Relaxed point defects in V6C5 (P3112)

Each is one defect in a periodic cell, named by the atoms that it adds and removes. Nearby atoms may have rearranged, and its site needn't be the most stable one. Unless it was free, the lattice is the bulk crystal's, which may come from another functional.

S in place of one C atom (C44SV54), relaxed in r2SCAN:
99
Lattice="-7.6242 -4.4018 0 7.6242 -4.4018 0 0 0 14.3" pbc="T T T"
C 1.658 -7.841 0.044
C -0.85 -6.358 0.013
C 4.239 -6.341 0.042
C -3.355 -4.886 0.044
C 1.701 -4.857 0.036
C 6.805 -4.872 0.012
C -0.834 -3.43 0.041
C 4.223 -3.438 0.008
C 1.687 -1.989 0.042
V -1.625 -5.01 1.118
V 3.453 -4.989 1.114
V 0.912 -0.598 1.114
V -4.157 -6.244 1.204
V 0.91 -6.238 1.204
V -4.381 -3.424 1.198
V 0.72 -3.426 1.185
V 5.794 -3.425 1.172
V -1.615 -1.816 1.202
C -2.538 -6.346 2.396
C 2.539 -6.34 2.4
C -5.082 -4.882 2.4
C -0.002 -4.881 2.402
C 5.085 -4.874 2.396
C -0.001 -1.938 2.4
V -0.92 -6.236 3.596
V 4.163 -6.233 3.595
V -5.793 -3.425 3.608
V -0.71 -3.424 3.607
V 4.374 -3.426 3.605
V 1.622 -1.833 3.596
V -3.453 -4.999 3.686
V 1.628 -4.998 3.683
V -0.912 -0.594 3.686
C 0.844 -6.357 4.767
C -1.719 -4.877 4.767
C 3.364 -4.877 4.766
C -4.218 -3.434 4.767
C 0.863 -3.433 4.766
C 5.946 -3.433 4.767
C -1.697 -1.954 4.766
C 3.385 -1.955 4.767
C 0.822 -0.475 4.767
V -2.48 -3.314 5.848
V 2.6 -3.315 5.847
V 0.06 -7.715 5.85
V -2.473 -6.477 5.927
V 2.611 -6.476 5.925
V -5.227 -4.89 5.938
V -0.142 -4.889 5.938
V 4.94 -4.89 5.937
V 0.071 -2.075 5.928
C 1.677 -7.832 7.134
C -0.857 -6.361 7.131
C -0.856 -3.433 7.137
C 4.22 -3.432 7.133
C -3.396 -1.961 7.133
C 1.681 -1.967 7.138
V -1.756 -7.715 8.349
V 0.774 -6.473 8.329
V -4.308 -3.298 8.335
V -1.754 -2.081 8.33
V 3.306 -2.095 8.332
V -6.66 -4.898 8.419
V -1.557 -4.891 8.416
V 3.516 -4.893 8.419
V 0.78 -3.305 8.362
C -0.027 -7.848 9.497
C -2.53 -6.367 9.492
C 2.536 -6.319 9.489
C -5.096 -4.902 9.492
C -0.001 -4.889 9.521
C 5.107 -4.868 9.492
C -2.529 -3.455 9.49
C 2.539 -3.457 9.521
C 0.006 -1.938 9.525
V -3.478 -4.969 10.49
V 1.667 -7.683 10.595
V 1.562 -4.889 10.614
V 6.663 -4.889 10.614
V -3.249 -1.992 10.598
V -0.787 -6.474 10.703
V -0.771 -3.298 10.696
V 4.301 -3.317 10.692
V 1.768 -2.091 10.707
C -1.68 -7.833 11.914
C 0.837 -6.352 11.917
S -4.217 -3.434 11.917
C 0.861 -3.433 11.919
C -1.667 -1.954 11.917
C 3.4 -1.981 11.916
V -2.612 -6.487 13.138
V 0.13 -4.885 13.13
V 5.236 -4.887 13.126
V -0.06 -2.067 13.141
V -0.068 -7.712 13.219
V 2.404 -6.406 13.238
V -4.983 -4.994 13.236
V 2.483 -3.326 13.219
V -2.518 -3.307 13.343
